Relaxed point defects in TlSbGe3Te5 (Cm)

Each is one defect in a periodic cell, named by the atoms that it adds and removes. Nearby atoms may have rearranged, and its site needn't be the most stable one. Unless it was free, the lattice is the bulk crystal's, which may come from another functional.

One interstitial Ge atom (Ge16Sb5Te25Tl5, charge -2), relaxed in r2SCAN+rVV10:
51
Lattice="-5.7261 0 9.4051 -7.3982 10.6438 -0.0211 -7.3982 -10.6438 -0.0211" pbc="T T T"
Tl -7.548 -2.342 0.148
Tl -7.468 2.082 0.086
Tl -7.474 6.446 0.081
Tl -7.559 -10.428 0.156
Tl -7.587 -6.384 0.226
Te -9.858 -4.375 1.329
Te -2.231 -2.047 1.294
Te -9.614 -0.092 1.269
Te -2.462 2.24 1.35
Te -9.542 4.255 1.45
Ge -4.352 4.263 1.649
Ge -11.58 -2.047 1.79
Ge -4.197 -0.068 1.823
Ge -11.438 2.191 1.865
Ge -11.448 6.343 1.863
Te -13.367 -0.085 3.047
Te -13.301 4.246 2.958
Te -5.964 -2.064 3.064
Te -13.814 -4.135 3.178
Te -6.41 1.985 3.196
Ge -15.505 -1.996 3.848
Ge -8.085 -4.299 3.9
Ge -8.11 -0.128 3.863
Ge -15.474 2.167 3.883
Ge -8.274 4.273 3.963
Te -11.393 -6.398 4.41
Te -10.23 2.02 4.783
Te -10.237 6.471 4.785
Te -10.229 -10.33 4.87
Te -10.234 -2.457 4.872
Ge -8.934 -6.384 5.025
Ge -4.892 -2.085 5.535
Ge -12.267 -0.041 5.511
Ge -12.115 4.255 5.454
Ge -12.482 -4.159 5.627
Ge -5.095 2.019 5.652
Te -14.039 2.032 6.378
Te -14.041 6.481 6.376
Te -14.446 -2.044 6.548
Te -7.043 -0.092 6.571
Te -7.098 4.25 6.69
Sb -8.994 -2.248 7.484
Sb -16.389 0.115 7.457
Sb -9.092 2.12 7.538
Sb -9.095 6.393 7.536
Sb -16.208 4.251 7.616
Te -11.059 4.267 8.268
Te -18.229 2.284 8.547
Te -10.829 -4.406 8.568
Te -18.361 -1.949 8.574
Te -10.966 -0.164 8.601

One interstitial Ge atom (Ge16Sb5Te25Tl5, charge -4), relaxed in r2SCAN+rVV10:
51
Lattice="-5.7261 0 9.4051 -7.3982 10.6438 -0.0211 -7.3982 -10.6438 -0.0211" pbc="T T T"
Tl -7.507 -2.142 0.021
Tl -7.502 6.418 0.014
Tl -7.59 -6.44 0.173
Tl -0.199 0.046 0.209
Tl -7.417 2.138 0.191
Te -9.786 -4.218 1.102
Te -2.404 -2.188 1.133
Te -9.658 0.023 1.338
Te -9.664 4.239 1.331
Te -2.426 2.123 1.399
Ge -11.554 -6.283 1.903
Ge -11.478 -2.01 1.923
Ge -4.164 -0.096 1.946
Ge -11.49 6.288 1.936
Ge -11.486 2.14 2.081
Te -13.659 -4.286 3.038
Te -6.246 -2.111 3.058
Te -13.527 -0.039 3.097
Te -13.556 4.28 3.102
Te -6.203 2.121 3.239
Ge -8.183 -4.249 3.813
Ge -15.543 -2.106 3.788
Ge -8.157 -0.071 3.889
Ge -15.363 2.132 3.94
Ge -8.165 4.346 3.877
Te -10.386 -5.942 4.418
Te -10.399 10.214 4.437
Te -10.306 -2.078 4.667
Te -10.325 6.32 4.662
Te -10.252 2.118 4.833
Ge -12.28 -4.186 5.508
Ge -4.891 -2.194 5.513
Ge -10.129 -8.49 5.635
Ge -12.177 0.023 5.634
Ge -12.182 4.248 5.623
Ge -5.293 2.105 5.821
Te -7.11 -4.369 6.425
Te -14.501 -2.022 6.407
Te -14.1 2.122 6.51
Te -7.042 -0.139 6.566
Te -7.035 4.375 6.551
Sb -9.07 -2.183 7.507
Sb -9.067 6.44 7.517
Sb -16.464 0.144 7.572
Sb -9.065 2.124 7.593
Sb -16.477 4.135 7.572
Te -10.983 -0.021 8.445
Te -10.986 4.296 8.44
Te -10.999 -4.372 8.471
Te -18.368 -1.995 8.466
Te -18.285 2.125 8.888

One interstitial Ge atom (Ge16Sb5Te25Tl5, charge -1, atomic moments summing to 0.6 μB), loosely relaxed in r2SCAN+rVV10:
51
Lattice="-5.7261 0 9.4051 -7.3982 10.6438 -0.0211 -7.3982 -10.6438 -0.0211" pbc="T T T"
Tl -7.547 -10.459 0.139
Tl -7.544 -2.309 0.135
Tl -7.479 2.083 0.089
Tl -7.484 6.445 0.087
Tl -7.577 -6.388 0.203
Te -9.843 -4.361 1.32
Te -2.25 -2.057 1.296
Te -9.634 -0.078 1.274
Te -2.455 2.219 1.338
Te -9.551 4.254 1.469
Ge -4.338 4.266 1.678
Ge -11.559 -2.079 1.759
Ge -4.181 -0.036 1.789
Ge -11.425 2.174 1.849
Ge -11.43 6.356 1.846
Te -13.337 4.247 2.961
Te -6.032 -2.072 3.083
Te -13.425 -0.079 3.062
Te -13.807 -4.142 3.172
Te -6.408 1.988 3.193
Ge -15.406 2.145 3.825
Ge -8.022 -4.271 3.857
Ge -15.532 -2.027 3.866
Ge -8.14 -0.098 3.885
Ge -8.237 4.268 3.973
Te -11.311 -6.396 4.432
Te -10.249 2.019 4.797
Te -10.252 6.478 4.798
Te -10.254 -10.374 4.873
Te -10.257 -2.415 4.876
Ge -8.876 -6.389 5.036
Ge -4.877 -2.098 5.547
Ge -12.257 -0.032 5.521
Ge -12.132 4.255 5.471
Ge -12.49 -4.17 5.616
Ge -5.101 2.035 5.641
Te -14.086 2.049 6.395
Te -14.087 6.462 6.397
Te -14.436 -2.053 6.544
Te -7.039 -0.08 6.571
Te -7.087 4.253 6.681
Sb -9.001 -2.246 7.483
Sb -16.396 0.113 7.453
Sb -9.088 2.114 7.534
Sb -9.089 6.4 7.533
Sb -16.212 4.254 7.652
Te -11.042 4.267 8.293
Te -18.231 2.27 8.549
Te -10.837 -4.391 8.572
Te -18.361 -1.973 8.557
Te -10.968 -0.14 8.582

One interstitial Ge atom (Ge16Sb5Te25Tl5, charge -3, atomic moments summing to 0.6 μB), relaxed in r2SCAN+rVV10:
51
Lattice="-5.7261 0 9.4051 -7.3982 10.6438 -0.0211 -7.3982 -10.6438 -0.0211" pbc="T T T"
Tl -7.499 -2.153 0.028
Tl -7.497 6.422 0.021
Tl -7.454 2.137 0.146
Tl -7.584 -6.426 0.189
Tl -0.188 0.035 0.215
Te -9.799 -4.217 1.109
Te -2.405 -2.185 1.143
Te -9.666 0.01 1.338
Te -9.667 4.25 1.344
Te -2.419 2.121 1.387
Ge -11.568 -6.299 1.89
Ge -11.475 -2.025 1.924
Ge -4.17 -0.087 1.935
Ge -11.478 6.305 1.941
Ge -11.476 2.141 2.067
Te -13.695 -4.268 3.047
Te -6.277 -2.122 3.067
Te -13.54 -0.021 3.104
Te -13.557 4.259 3.11
Te -6.228 2.12 3.163
Ge -8.145 -4.256 3.83
Ge -15.527 -2.099 3.808
Ge -8.184 -0.081 3.872
Ge -15.327 2.129 3.923
Ge -8.177 4.344 3.867
Te -10.452 -5.959 4.408
Te -3.074 -0.396 4.459
Te -10.291 -2.08 4.689
Te -10.311 6.328 4.687
Te -10.254 2.121 4.839
Ge -12.307 -4.2 5.508
Ge -4.909 -2.185 5.521
Ge -12.146 0.041 5.648
Ge -12.154 4.23 5.64
Ge -10.08 -8.467 5.657
Ge -5.311 2.099 5.698
Te -7.119 -4.372 6.438
Te -14.514 -2.021 6.42
Te -14.373 -6.328 6.526
Te -14.101 2.123 6.508
Te -6.994 -0.084 6.556
Sb -16.467 -4.191 7.523
Sb -9.072 -2.195 7.536
Sb -16.463 0.129 7.576
Sb -9.064 2.124 7.608
Sb -16.468 4.145 7.585
Te -10.983 -0.015 8.442
Te -10.983 4.286 8.435
Te -10.967 -4.358 8.476
Te -18.345 -2.012 8.47
Te -18.296 2.131 8.88

One interstitial Sb atom (Ge15Sb6Te25Tl5, charge +1), loosely relaxed in r2SCAN+rVV10:
51
Lattice="-5.7261 0 9.4051 -7.3982 10.6438 -0.0211 -7.3982 -10.6438 -0.0211" pbc="T T T"
Tl -7.549 -10.468 0.147
Tl -7.562 -2.289 0.148
Tl -7.546 2.042 0.101
Tl -7.554 6.485 0.097
Tl -7.615 -6.377 0.204
Te -9.987 -4.297 1.083
Te -2.582 2.154 1.1
Te -2.327 -2.053 1.286
Te -9.724 -0.074 1.265
Te -9.601 4.254 1.461
Ge -11.649 -2.071 1.718
Ge -4.256 -0.04 1.742
Ge -4.351 4.261 1.721
Ge -11.356 2.125 2.023
Ge -11.36 6.42 2.021
Te -13.492 4.252 3.034
Te -6.147 -2.088 3.108
Te -13.545 -0.061 3.091
Te -13.74 -4.275 3.152
Te -6.347 2.126 3.173
Ge -15.484 -2.099 3.841
Ge -15.282 2.178 3.831
Te -9.967 -6.395 3.941
Ge -7.892 -4.293 3.857
Ge -8.096 -0.02 3.868
Ge -8.22 4.268 4.001
Te -10.414 2.055 4.803
Te -10.421 6.441 4.802
Te -10.401 -10.602 4.879
Te -10.4 -2.19 4.874
Ge -12.23 -0.019 5.541
Ge -12.167 4.262 5.522
Ge -12.242 8.542 5.54
Ge -12.525 -3.898 5.559
Ge -5.123 1.767 5.573
Sb -11.295 -6.385 6.331
Te -14.395 2.129 6.443
Te -6.992 -4.264 6.458
Te -14.51 -2.154 6.557
Te -7.093 0.025 6.573
Te -7.319 4.256 6.689
Sb -9.117 -2.223 7.54
Sb -16.514 0.09 7.525
Sb -9.196 2.14 7.615
Sb -9.195 6.375 7.615
Sb -16.162 4.258 7.753
Te -11.191 4.265 8.413
Te -18.495 -1.991 8.562
Te -11.096 -0.127 8.587
Te -10.849 -4.301 8.792
Te -18.241 2.198 8.773

One interstitial Sb atom (Ge15Sb6Te25Tl5, charge +3), relaxed in r2SCAN+rVV10:
51
Lattice="-5.7261 0 9.4051 -7.3982 10.6438 -0.0211 -7.3982 -10.6438 -0.0211" pbc="T T T"
Tl -7.41 -2.238 0.083
Tl -7.403 6.503 0.077
Tl -7.599 -6.412 0.207
Tl -0.196 0.03 0.229
Tl -7.387 2.136 0.163
Te -9.897 -4.195 1.08
Te -2.502 -2.205 1.095
Te -9.7 -0.012 1.192
Te -2.535 2.123 1.172
Te -9.704 4.269 1.188
Ge -4.242 -0.072 1.904
Ge -4.245 4.336 1.918
Ge -11.43 2.138 2.044
Ge -11.516 -2.038 2.158
Ge -11.527 6.313 2.162
Te -13.67 -4.211 2.975
Te -6.273 -2.18 3.002
Te -13.629 0.05 3.046
Te -13.632 4.2 3.044
Te -6.293 2.124 3.105
Ge -7.941 -4.318 3.915
Ge -15.332 -2.059 3.895
Ge -8.024 -0.146 3.877
Ge -8.019 4.42 3.878
Ge -15.14 2.132 4.091
Te -10.416 -6.012 4.357
Te -3.019 -0.391 4.366
Te -10.345 -2.064 4.63
Te -10.354 6.31 4.629
Te -10.357 2.128 4.757
Ge -12.198 -4.144 5.546
Ge -12.196 8.406 5.548
Ge -12.089 0.071 5.632
Ge -12.1 4.198 5.639
Ge -5.722 2.13 5.665
Sb -10.418 -8.528 5.781
Te -7.028 -4.335 6.488
Te -14.425 -2.046 6.469
Te -6.977 -0.097 6.463
Te -6.99 4.364 6.468
Te -14.075 2.131 6.583
Sb -16.51 -4.107 7.712
Sb -9.112 -2.282 7.739
Sb -9.09 2.128 7.741
Sb -16.264 0.047 7.814
Sb -16.262 4.216 7.81
Te -11.017 -4.401 8.234
Te -18.415 -1.961 8.213
Te -11.028 -0.014 8.317
Te -11.025 4.284 8.318
Te -18.419 2.138 8.807

One interstitial Sb atom (Ge15Sb6Te25Tl5, charge -1), loosely relaxed in r2SCAN+rVV10:
51
Lattice="-5.7261 0 9.4051 -7.3982 10.6438 -0.0211 -7.3982 -10.6438 -0.0211" pbc="T T T"
Tl -7.563 -10.44 0.142
Tl -7.547 -2.332 0.127
Tl -7.449 2.071 0.071
Tl -7.457 6.464 0.074
Tl -7.588 -6.39 0.24
Te -2.215 -2.04 1.289
Te -9.591 -0.096 1.261
Te -9.841 -4.372 1.356
Te -2.455 2.24 1.388
Te -9.51 4.254 1.477
Ge -4.362 4.274 1.643
Ge -11.551 -2.043 1.771
Ge -4.175 -0.067 1.802
Ge -11.436 2.202 1.871
Ge -11.448 6.313 1.874
Te -13.262 4.251 2.929
Te -13.325 -0.112 3.042
Te -5.937 -2.032 3.061
Te -13.827 -4.123 3.193
Te -6.427 1.98 3.211
Ge -15.561 1.921 3.73
Ge -8.118 -4.094 3.766
Ge -15.527 -2.006 3.846
Ge -8.125 -0.121 3.862
Ge -8.238 4.284 3.994
Te -11.522 -6.393 4.414
Te -10.232 2.019 4.788
Te -10.236 6.483 4.793
Te -10.259 -10.362 4.889
Te -10.249 -2.434 4.892
Sb -8.879 -6.405 4.99
Ge -12.147 4.251 5.448
Ge -4.89 -2.097 5.547
Ge -12.252 -0.027 5.52
Ge -12.515 -4.115 5.652
Ge -5.145 1.99 5.678
Te -14.039 2.019 6.38
Te -14.046 6.49 6.38
Te -14.451 -2.036 6.545
Te -7.049 -0.095 6.572
Te -7.104 4.253 6.704
Sb -8.97 -2.253 7.511
Sb -16.357 0.123 7.477
Sb -9.113 2.118 7.495
Sb -9.116 6.408 7.507
Sb -16.171 4.242 7.774
Te -11.045 4.273 8.266
Te -10.817 -4.406 8.588
Te -18.351 -1.933 8.564
Te -10.956 -0.173 8.59
Te -18.218 2.275 8.57

One interstitial Sb atom (Ge15Sb6Te25Tl5, charge -3), loosely relaxed in r2SCAN+rVV10:
51
Lattice="-5.7261 0 9.4051 -7.3982 10.6438 -0.0211 -7.3982 -10.6438 -0.0211" pbc="T T T"
Tl -7.53 6.399 -0.007
Tl -7.515 -2.152 0.06
Tl -7.541 -6.432 0.196
Tl -0.165 0.052 0.171
Tl -7.445 2.122 0.197
Te -9.783 -4.276 0.958
Te -2.336 -2.135 1.239
Te -9.656 -0.03 1.262
Te -2.394 2.129 1.422
Te -9.623 4.236 1.471
Ge -4.259 4.163 1.738
Ge -11.461 -2.055 1.885
Ge -4.155 -0.074 2.029
Ge -11.435 6.383 1.996
Ge -11.5 2.127 2.065
Te -13.409 -0.153 3.045
Te -6.153 -2.09 3.054
Te -13.494 4.232 3.07
Te -6.472 6.447 3.099
Te -6.106 2.237 3.178
Ge -8.186 -4.064 3.768
Ge -15.616 -2.098 3.807
Ge -8.219 -0.094 3.853
Ge -15.151 2.131 3.87
Ge -8.178 4.271 3.934
Te -10.658 -5.483 4.118
Te -10.068 -2.025 4.626
Te -3.205 -0.25 4.646
Te -10.322 6.374 4.697
Te -10.227 2.08 4.823
Sb -9.874 -7.708 5.528
Ge -12.302 8.416 5.506
Ge -12.691 -4.243 5.626
Ge -12.251 -0.048 5.628
Ge -12.163 4.19 5.588
Ge -4.976 1.781 5.655
Te -7.13 -4.383 6.358
Te -14.532 -1.997 6.481
Te -7.067 -0.164 6.54
Te -13.993 2.029 6.46
Te -14.311 -6.367 6.556
Sb -16.43 -4.232 7.544
Sb -9.043 -2.14 7.484
Sb -16.503 0.133 7.611
Sb -9.08 2.042 7.575
Sb -16.338 4.341 7.803
Te -11.017 4.253 8.326
Te -10.97 -4.327 8.502
Te -18.331 -2.023 8.504
Te -10.942 -0.043 8.465
Te -18.269 2.15 8.87

One interstitial Sb atom (Ge15Sb6Te25Tl5, charge +2, atomic moments summing to 0.6 μB), loosely relaxed in r2SCAN+rVV10:
51
Lattice="-5.7261 0 9.4051 -7.3982 10.6438 -0.0211 -7.3982 -10.6438 -0.0211" pbc="T T T"
Tl -7.441 -2.196 0.086
Tl -7.421 6.478 0.08
Tl -7.619 -6.445 0.204
Tl -0.215 0.059 0.221
Tl -7.428 2.136 0.16
Te -9.87 -4.196 1.076
Te -2.479 -2.201 1.096
Te -9.736 4.267 1.142
Te -9.726 0 1.186
Te -2.492 2.12 1.291
Ge -4.197 -0.049 1.936
Ge -11.572 -6.334 1.971
Ge -11.454 2.138 1.972
Ge -11.491 -2.015 2.155
Ge -11.509 6.301 2.158
Te -13.662 -4.255 2.985
Te -6.28 -2.143 3.011
Te -13.596 0.03 3.053
Te -6.289 2.119 3.098
Te -13.603 4.223 3.055
Ge -8.074 -0.126 3.844
Ge -7.929 -4.291 3.901
Ge -15.305 -2.096 3.878
Ge -8.045 4.402 3.852
Ge -15.11 2.131 4.06
Te -10.404 -5.865 4.444
Te -10.429 10.069 4.366
Te -10.341 -2.037 4.643
Te -10.35 6.29 4.641
Te -10.302 2.127 4.844
Sb -10.289 -8.589 5.516
Ge -12.264 -4.103 5.576
Ge -12.288 8.365 5.586
Ge -12.079 0.083 5.677
Ge -5.628 2.119 5.657
Ge -12.086 4.191 5.687
Te -7.053 -4.348 6.494
Te -14.463 -2.024 6.472
Te -6.977 -0.078 6.455
Te -6.976 4.34 6.454
Te -14.095 2.139 6.577
Sb -9.102 2.13 7.639
Sb -16.509 -4.115 7.718
Sb -9.125 -2.265 7.738
Sb -16.368 0.095 7.711
Sb -16.369 4.209 7.717
Te -18.429 -1.971 8.248
Te -11.047 -4.379 8.274
Te -11.011 0.003 8.371
Te -11.004 4.271 8.382
Te -18.363 2.138 8.824

One interstitial Te atom (Ge15Sb5Te26Tl5, charge +2), loosely relaxed in r2SCAN+rVV10:
51
Lattice="-5.7261 0 9.4051 -7.3982 10.6438 -0.0211 -7.3982 -10.6438 -0.0211" pbc="T T T"
Tl -7.568 -10.467 0.167
Tl -7.597 -6.38 0.193
Tl -7.584 -2.291 0.176
Tl -7.505 2.011 0.153
Tl -7.508 6.515 0.162
Te -10.037 -4.315 1.037
Te -2.632 2.168 1.056
Te -2.338 -2.042 1.278
Te -9.732 -0.082 1.259
Te -9.639 4.251 1.399
Ge -4.48 4.262 1.622
Ge -11.642 -2.068 1.718
Ge -4.251 -0.038 1.742
Ge -11.407 2.086 1.981
Ge -11.411 6.459 1.977
Te -13.479 4.253 3.037
Te -6.151 -2.086 3.129
Te -13.546 -0.063 3.11
Te -13.721 -4.269 3.21
Te -6.33 2.124 3.222
Te -9.84 -6.392 3.624
Ge -7.785 -4.265 3.938
Ge -15.509 -2.116 3.878
Ge -8.118 0.001 3.9
Ge -15.181 2.15 3.905
Ge -8.13 4.273 4.047
Te -10.424 2.014 4.782
Te -10.428 6.478 4.781
Te -10.432 -10.557 4.897
Te -10.425 -2.234 4.891
Ge -12.154 4.263 5.502
Ge -12.214 -0.047 5.576
Ge -12.227 8.568 5.581
Ge -12.556 -3.903 5.672
Ge -5.172 1.774 5.681
Te -11.107 -6.391 5.993
Te -14.355 2.15 6.51
Te -14.341 6.362 6.512
Te -14.569 -2.089 6.593
Te -7.156 -0.042 6.608
Te -7.286 4.252 6.673
Sb -9.108 -2.25 7.542
Sb -16.51 0.122 7.522
Sb -9.223 2.112 7.567
Sb -9.223 6.399 7.568
Sb -16.204 4.259 7.936
Te -11.217 4.262 8.345
Te -18.489 -1.974 8.552
Te -11.088 -0.148 8.578
Te -10.898 -4.314 8.774
Te -18.289 2.214 8.754

One interstitial Te atom (Ge15Sb5Te26Tl5, charge +4), loosely relaxed in r2SCAN+rVV10:
51
Lattice="-5.7261 0 9.4051 -7.3982 10.6438 -0.0211 -7.3982 -10.6438 -0.0211" pbc="T T T"
Tl -0.178 0.062 0.037
Tl -7.512 -6.205 0.116
Tl -7.51 6.336 0.124
Tl -7.497 -1.909 0.243
Tl -7.497 2.055 0.243
Ge -3.815 0.066 1.276
Te -9.645 -8.4 1.377
Te -9.592 -4.049 1.368
Te -9.888 0.074 1.368
Te -9.604 4.184 1.368
Te -9.648 8.523 1.381
Ge -11.424 -6.214 1.692
Ge -4.036 -4.297 1.718
Ge -11.677 -2.084 1.838
Ge -11.689 2.22 1.833
Te -6.043 0.076 2.787
Te -13.701 0.068 3.122
Te -13.662 -4.026 3.163
Te -6.003 -2.805 3.192
Te -6.002 2.964 3.191
Te -13.677 4.168 3.158
Ge -8.387 -4.292 3.926
Ge -8.825 0.069 3.883
Ge -8.409 4.433 3.932
Ge -15.613 -2.025 4.025
Ge -15.609 2.156 4.015
Te -10.243 -2.115 4.828
Te -10.24 2.264 4.827
Te -17.719 0.071 4.898
Te -10.301 -6.35 4.976
Te -10.292 6.503 4.976
Ge -12.576 -4.132 5.607
Ge -12.665 0.062 5.601
Ge -12.587 4.255 5.605
Ge -12.401 -8.259 5.655
Ge -12.418 8.411 5.672
Te -6.893 0.065 6.453
Te -14.282 -6.23 6.576
Te -14.296 -2.018 6.621
Te -14.296 2.168 6.615
Te -14.268 6.378 6.58
Sb -8.935 -2.04 7.367
Sb -16.593 0.061 7.422
Sb -8.936 2.175 7.368
Sb -9.154 6.447 7.549
Sb -9.161 -6.314 7.553
Te -10.813 0.075 8.306
Te -10.889 -4.097 8.626
Te -18.372 -2.076 8.605
Te -18.375 2.227 8.604
Te -10.881 4.245 8.62

One interstitial Te atom (Ge15Sb5Te26Tl5, charge -2), loosely relaxed in r2SCAN+rVV10:
51
Lattice="-5.7261 0 9.4051 -7.3982 10.6438 -0.0211 -7.3982 -10.6438 -0.0211" pbc="T T T"
Tl -7.463 -2.179 0.037
Tl -7.468 6.486 0.068
Tl -7.58 -10.552 0.184
Tl -7.583 -6.464 0.171
Tl -7.451 2.151 0.155
Te -2.491 -2.144 1.031
Te -9.806 -4.204 1.069
Te -9.664 4.299 1.283
Te -9.655 0.002 1.367
Te -2.472 2.132 1.364
Ge -4.241 -0.051 1.827
Ge -11.53 -6.248 1.919
Ge -11.449 -2.039 1.977
Ge -11.476 6.294 1.954
Ge -11.392 2.177 2.099
Te -13.601 -4.3 3.035
Te -6.311 -2.102 3.045
Te -13.503 0.046 3.08
Te -13.533 4.301 3.089
Te -6.285 2.138 3.209
Ge -15.281 -2.078 3.797
Ge -8.063 -4.291 3.856
Ge -8.095 -0.072 3.899
Ge -15.236 2.164 3.895
Ge -8.11 4.382 3.867
Te -10.355 9.99 4.215
Te -10.354 -5.96 4.414
Te -10.377 -2.059 4.639
Te -10.399 6.306 4.673
Te -10.266 2.144 4.885
Ge -12.16 -4.187 5.525
Ge -12.243 8.404 5.515
Ge -12.101 0.034 5.618
Te -10.28 -8.834 5.687
Ge -12.114 4.248 5.671
Ge -5.632 2.157 5.85
Te -14.479 -2.047 6.414
Te -7.103 -4.342 6.468
Te -14.162 2.143 6.516
Te -7.103 -0.129 6.574
Te -7.148 4.47 6.564
Sb -16.421 4.094 7.544
Sb -9.135 6.476 7.547
Sb -9.131 -2.257 7.576
Sb -16.346 0.08 7.733
Sb -9.103 2.156 7.65
Te -11.023 -4.392 8.432
Te -18.432 -1.952 8.374
Te -11.038 0.002 8.397
Te -11.028 4.325 8.458
Te -18.221 2.138 8.966

One interstitial Te atom (Ge15Sb5Te26Tl5, charge -4), loosely relaxed in r2SCAN+rVV10:
51
Lattice="-5.7261 0 9.4051 -7.3982 10.6438 -0.0211 -7.3982 -10.6438 -0.0211" pbc="T T T"
Tl -7.494 -6.444 -0.015
Tl -7.504 -2.082 -0.017
Tl -7.39 2.391 0.047
Tl -7.39 10.389 0.035
Tl -7.432 6.392 0.144
Te -2.466 -2.168 1.185
Te -9.514 0.184 1.18
Te -2.118 1.942 1.213
Te -9.863 4.296 1.164
Te -9.471 -4.274 1.285
Ge -11.279 -6.514 1.864
Ge -4.337 -4.248 1.895
Ge -11.26 -2.012 1.857
Ge -11.436 2.135 1.935
Ge -4.034 0.003 1.959
Te -12.709 -4.256 2.904
Te -13.386 0.057 3.025
Te -6.352 -2.116 3.085
Te -5.996 2.064 3.05
Te -13.738 4.231 3.065
Te -8.022 6.387 3.468
Ge -8.213 -4.25 3.823
Ge -8.244 -8.463 3.858
Ge -15.519 -1.536 3.875
Ge -8.281 -0.051 3.859
Ge -8.129 3.67 3.893
Te -10.86 6.386 4.552
Te -2.996 -0.014 4.712
Te -10.384 2.124 4.687
Te -10.234 -6.489 4.754
Te -10.235 -2.038 4.761
Ge -5.059 -2.146 5.545
Ge -12.448 4.279 5.529
Ge -12.16 -8.532 5.555
Ge -12.031 -4.253 5.565
Ge -12.176 0.028 5.556
Te -14.281 -2.001 6.317
Te -6.895 4.124 6.346
Te -7.061 -0.022 6.496
Te -14.441 2.146 6.477
Te -7.013 -4.259 6.592
Sb -16.212 -4.264 7.344
Sb -9.061 -2.084 7.625
Sb -16.374 0.029 7.558
Sb -8.984 2.091 7.582
Sb -16.457 4.216 7.604
Te -11.032 -4.257 8.428
Te -18.064 -2.227 8.51
Te -10.958 0.094 8.527
Te -18.345 2.038 8.502
Te -10.672 4.362 8.521

One interstitial Te atom (Ge15Sb5Te26Tl5, charge +1, atomic moments summing to 0.6 μB), loosely relaxed in r2SCAN+rVV10:
51
Lattice="-5.7261 0 9.4051 -7.3982 10.6438 -0.0211 -7.3982 -10.6438 -0.0211" pbc="T T T"
Tl -7.584 -10.538 0.181
Tl -7.564 -6.383 0.187
Tl -7.593 -2.228 0.19
Tl -7.523 2.053 0.167
Tl -7.512 6.469 0.19
Te -9.99 -4.302 0.982
Te -2.587 2.158 1.015
Te -2.359 -2.076 1.27
Te -9.753 -0.053 1.259
Te -9.707 4.252 1.379
Ge -4.381 4.26 1.62
Ge -11.623 -2.076 1.729
Ge -4.233 -0.032 1.743
Ge -11.464 2.092 1.991
Ge -11.464 6.45 1.979
Te -6.119 -2.023 3.123
Te -13.517 -0.113 3.103
Te -13.486 4.257 3.05
Te -13.662 -4.28 3.249
Te -6.278 2.133 3.246
Te -9.735 -6.357 3.639
Ge -7.802 -4.211 3.934
Ge -15.458 -2.15 3.896
Ge -8.075 0.028 3.915
Ge -15.208 2.12 3.882
Ge -8.095 4.275 4.04
Te -10.428 6.456 4.745
Te -10.428 2.042 4.755
Te -10.432 -10.559 4.889
Te -10.421 -2.233 4.889
Ge -12.136 4.268 5.503
Ge -12.236 -0.013 5.57
Ge -12.247 8.537 5.577
Ge -5.127 1.764 5.746
Ge -12.491 -3.908 5.762
Te -11.167 -6.411 5.887
Te -6.978 -4.293 6.537
Te -14.393 2.157 6.499
Te -14.59 -2.062 6.596
Te -7.184 -0.08 6.614
Te -7.288 4.255 6.668
Sb -9.09 -2.236 7.539
Sb -16.495 0.106 7.508
Sb -9.222 2.104 7.562
Sb -9.222 6.409 7.556
Sb -16.344 4.258 7.949
Te -11.207 4.262 8.357
Te -18.494 -2.006 8.569
Te -11.098 -0.119 8.588
Te -18.357 2.175 8.748
Te -10.971 -4.286 8.76

One interstitial Te atom (Ge15Sb5Te26Tl5, charge +3, atomic moments summing to 0.7 μB), loosely relaxed in r2SCAN+rVV10:
51
Lattice="-5.7261 0 9.4051 -7.3982 10.6438 -0.0211 -7.3982 -10.6438 -0.0211" pbc="T T T"
Tl -7.535 -6.214 0.138
Tl -0.177 0.068 0.059
Tl -7.536 6.352 0.146
Tl -7.483 -1.899 0.246
Tl -7.485 2.051 0.244
Ge -3.859 0.073 1.251
Te -9.708 -8.416 1.408
Te -9.611 -4.032 1.376
Te -9.9 0.073 1.393
Te -9.624 4.173 1.379
Te -9.713 8.55 1.412
Ge -11.454 -6.188 1.688
Ge -4.065 -4.309 1.717
Ge -11.686 -2.087 1.843
Ge -11.694 2.228 1.843
Te -6.021 0.076 2.82
Te -13.702 0.066 3.111
Te -13.661 -4.033 3.155
Te -6.014 -2.806 3.187
Te -6 2.958 3.184
Te -13.674 4.171 3.154
Ge -8.376 -4.301 3.908
Ge -8.817 0.06 3.878
Ge -8.39 4.433 3.91
Ge -15.61 -2.016 4.021
Ge -15.606 2.145 4.014
Te -10.234 -2.127 4.823
Te -10.23 2.267 4.821
Te -17.686 0.069 4.928
Te -10.289 -6.353 4.977
Te -10.283 6.497 4.976
Ge -12.559 -4.132 5.595
Ge -12.656 0.06 5.588
Ge -12.562 4.25 5.592
Ge -12.394 -8.255 5.651
Ge -12.412 8.394 5.66
Te -6.893 0.068 6.464
Te -14.272 -6.229 6.573
Te -14.286 -2.019 6.611
Te -14.279 2.167 6.604
Te -14.263 6.374 6.578
Sb -8.927 -2.049 7.365
Sb -8.926 2.183 7.365
Sb -16.566 0.062 7.458
Sb -9.146 -6.319 7.559
Sb -9.14 6.447 7.553
Te -10.807 0.08 8.272
Te -10.891 -4.109 8.598
Te -18.369 -2.08 8.597
Te -18.372 2.237 8.6
Te -10.886 4.263 8.591
